Relaxed surfaces of BaO (P63/mmc)

Miller indices refer to the conventional cell with roughly a = 3.8 Å, c = 6.7 Å. A slab's termination, or an adsorbate's site, needn't be the most stable one. Unless it was free, the lattice is the bulk crystal's, which may come from another functional.

A (11-24) slab (18 Ba and 18 O atoms), relaxed in r2SCAN:
36
Lattice="6.5591 0 0 0 10.0563 0 0 0 25.765" pbc="T T F"
Ba 0.924 2.031 7.975
Ba 5.635 7.06 7.975
O 0.1 4.358 8.167
O 6.459 9.386 8.167
Ba 4.358 0.405 9.185
O 3.012 2.729 9.199
Ba 2.201 5.433 9.185
O 3.547 7.758 9.199
O 6.471 1.582 10.343
Ba 5.387 4.014 10.335
O 0.089 6.61 10.343
Ba 1.172 9.042 10.335
O 3.376 0.056 11.611
O 3.183 5.084 11.611
Ba 2.143 2.586 11.665
Ba 4.416 7.614 11.665
Ba 5.468 1.162 12.882
O 0 3.676 12.882
Ba 1.091 6.19 12.882
O 0 8.704 12.882
Ba 4.416 4.766 14.1
Ba 2.143 9.794 14.1
O 3.376 2.268 14.154
O 3.183 7.297 14.154
O 6.471 0.743 15.422
Ba 1.172 3.339 15.43
O 0.089 5.771 15.422
Ba 5.387 8.367 15.43
Ba 4.358 1.92 16.58
O 3.547 4.623 16.566
Ba 2.201 6.948 16.58
O 3.012 9.651 16.566
O 6.459 2.995 17.598
O 0.1 8.023 17.598
Ba 0.924 0.293 17.79
Ba 5.635 5.321 17.79

A (10-10) slab (10 Ba and 10 O atoms), relaxed in r2SCAN:
20
Lattice="3.7869 0 0 0 6.6157 0 0 0 31.1045" pbc="T T F"
Ba 0 4.962 8.106
O 1.893 3.443 9.05
O 1.893 6.48 9.05
Ba 0 1.654 9.941
Ba 1.893 4.962 11.291
O 0 0.014 12.266
O 0 3.294 12.266
Ba 1.893 1.654 13.327
Ba 0 4.962 14.491
O 1.893 0 15.552
O 1.893 3.308 15.552
Ba 0 1.654 16.614
Ba 1.893 4.962 17.778
O 0 3.322 18.839
O 0 6.602 18.839
Ba 1.893 1.654 19.813
Ba 0 4.962 21.164
O 1.893 0.136 22.054
O 1.893 3.172 22.054
Ba 0 1.654 22.999

A (10-12) slab (14 Ba and 14 O atoms), relaxed in r2SCAN:
28
Lattice="3.7869 0 0 0 9.316 0 0 0 30.5498" pbc="T T F"
Ba 1.893 0.423 8.062
O 0 2.058 8.341
Ba 1.893 4.417 8.643
O 1.893 6.92 8.579
Ba 0 7.38 10.191
O 0 4.647 10.49
O 1.893 0.164 10.582
Ba 0 2.009 11.025
Ba 1.893 5.113 12.566
O 1.893 2.397 12.99
O 0 6.993 12.965
Ba 1.893 8.998 13.319
Ba 0 2.797 14.887
O 0 0.08 15.275
O 1.893 4.738 15.275
Ba 0 6.68 15.662
Ba 1.893 0.479 17.23
O 0 2.483 17.585
O 1.893 7.079 17.56
Ba 1.893 4.363 17.984
Ba 0 7.467 19.525
O 1.893 9.312 19.968
O 0 4.829 20.06
Ba 0 2.096 20.359
Ba 1.893 5.059 21.907
O 1.893 2.556 21.971
O 0 7.418 22.208
Ba 1.893 9.053 22.487

A (20-23) slab (32 Ba and 32 O atoms), relaxed in r2SCAN:
64
Lattice="7.5737 0 0 1.8934 16.4883 0 0 0 26.3268" pbc="T T F"
O 1.888 16.182 8.437
Ba 5.685 9.624 8.715
Ba 1.894 9.843 8.708
O 3.926 11.439 8.736
O 7.44 11.446 8.734
Ba 5.678 13.399 8.656
Ba 1.891 13.863 8.794
O 1.895 7.374 9.527
Ba 1.825 0.976 9.563
Ba 5.743 0.96 9.569
O 5.682 7.238 9.651
O 3.771 2.836 9.799
Ba 1.899 4.835 9.932
Ba 5.675 4.772 9.948
O 7.577 2.715 9.969
O 3.946 14.313 10.358
O 7.412 14.32 10.354
Ba 3.764 7.888 11.228
Ba 7.601 7.877 11.234
O 1.892 9.978 11.251
O 5.685 9.866 11.351
Ba 3.804 11.814 11.424
Ba 7.557 11.815 11.422
O 3.746 5.296 11.869
O 7.617 5.288 11.909
O 1.89 0.687 12.241
O 5.682 0.689 12.232
Ba 5.679 15.209 12.194
Ba 1.893 15.291 12.236
Ba 3.775 2.705 12.491
Ba 7.582 2.716 12.583
O 1.893 12.649 13.096
O 5.681 12.5 13.23
Ba 5.672 5.945 13.744
Ba 1.905 5.956 13.836
O 3.79 7.973 14.086
O 7.572 7.972 14.095
Ba 1.894 9.94 14.133
Ba 5.681 9.858 14.09
O 5.637 3.373 14.418
O 1.934 3.365 14.458
Ba 3.77 13.335 14.903
Ba 7.59 13.334 14.904
O 1.888 15.283 14.975
Ba 1.916 0.773 15.099
Ba 5.654 0.784 15.093
O 5.682 15.171 15.076
O 3.628 10.836 15.968
O 7.736 10.829 15.973
Ba 3.781 3.826 16.395
Ba 7.579 3.888 16.378
O 5.677 5.946 16.358
O 1.909 5.825 16.528
O 7.572 1.423 16.676
O 3.785 1.287 16.8
Ba 3.855 7.685 16.764
Ba 7.511 7.701 16.758
Ba 5.682 11.286 17.532
O 3.648 13.71 17.591
O 7.708 13.703 17.593
Ba 5.679 15.306 17.618
Ba 1.889 15.525 17.612
Ba 1.895 11.75 17.671
O 5.686 8.967 17.89
